Relaxed surfaces of MgPd2Sb (Fm-3m)

Miller indices refer to the conventional cell with roughly a = 6.4 Å. A slab's termination, or an adsorbate's site, needn't be the most stable one. Unless it was free, the lattice is the bulk crystal's, which may come from another functional.

A (111) slab with Sb beyond the crystal's formula (Mg3Pd6Sb4), relaxed in r2SCAN+rVV10:
13
Lattice="4.5702 0 0 -2.2851 3.9579 0 0 0 25.5146" pbc="T T F"
Sb 0 2.639 7.186
Pd 2.285 1.319 8.185
Mg 0 0 8.829
Pd 0 2.639 9.921
Sb 2.285 1.319 10.908
Pd 0 0 11.757
Mg 0 2.639 12.757
Pd 2.285 1.319 13.757
Sb 0 0 14.607
Pd 0 2.639 15.593
Mg 2.285 1.319 16.686
Pd 0 0 17.33
Sb 0 2.639 18.329

A (111) slab with Pd2Sb2 beyond the crystal's formula (Mg6Pd14Sb8), relaxed in r2SCAN+rVV10:
28
Lattice="4.5702 0 0 0 7.9158 0 0 0 27.3803" pbc="T T F"
Pd 0 7.77 7.639
Sb 2.285 6.499 8.02
Sb 0 2.514 8.063
Pd 2.285 1.192 8.863
Pd 0 5.242 9.092
Mg 2.285 3.821 9.697
Mg 0 7.901 10.14
Pd 2.285 6.366 10.745
Pd 0 2.736 10.832
Sb 2.285 1.263 11.745
Sb 0 5.288 11.896
Pd 2.285 3.894 12.596
Pd 0 0.036 12.893
Mg 0 2.682 13.694
Mg 2.285 6.553 13.686
Pd 2.285 1.283 14.487
Pd 0 5.341 14.784
Sb 2.285 3.947 15.484
Sb 0 0.056 15.636
Pd 2.285 6.499 16.548
Pd 0 2.869 16.636
Mg 2.285 1.334 17.24
Mg 0 5.414 17.683
Pd 2.285 3.993 18.288
Pd 0 0.127 18.517
Sb 2.285 6.721 19.317
Sb 0 2.736 19.36
Pd 2.285 1.465 19.741

A (111) slab with Pd2Sb beyond the crystal's formula (Mg3Pd8Sb4), relaxed in r2SCAN+rVV10:
15
Lattice="4.5702 0 0 -2.2851 3.9579 0 0 0 27.3803" pbc="T T F"
Pd 0 0 7.577
Sb 0 2.639 7.97
Pd 2.285 1.319 8.896
Mg 0 0 10.082
Pd 0 2.639 10.733
Sb 2.285 1.319 11.778
Pd 0 0 12.844
Mg 0 2.639 13.69
Pd 2.285 1.319 14.536
Sb 0 0 15.603
Pd 0 2.639 16.647
Mg 2.285 1.319 17.298
Pd 0 0 18.485
Sb 0 2.639 19.411
Pd 2.285 1.319 19.803
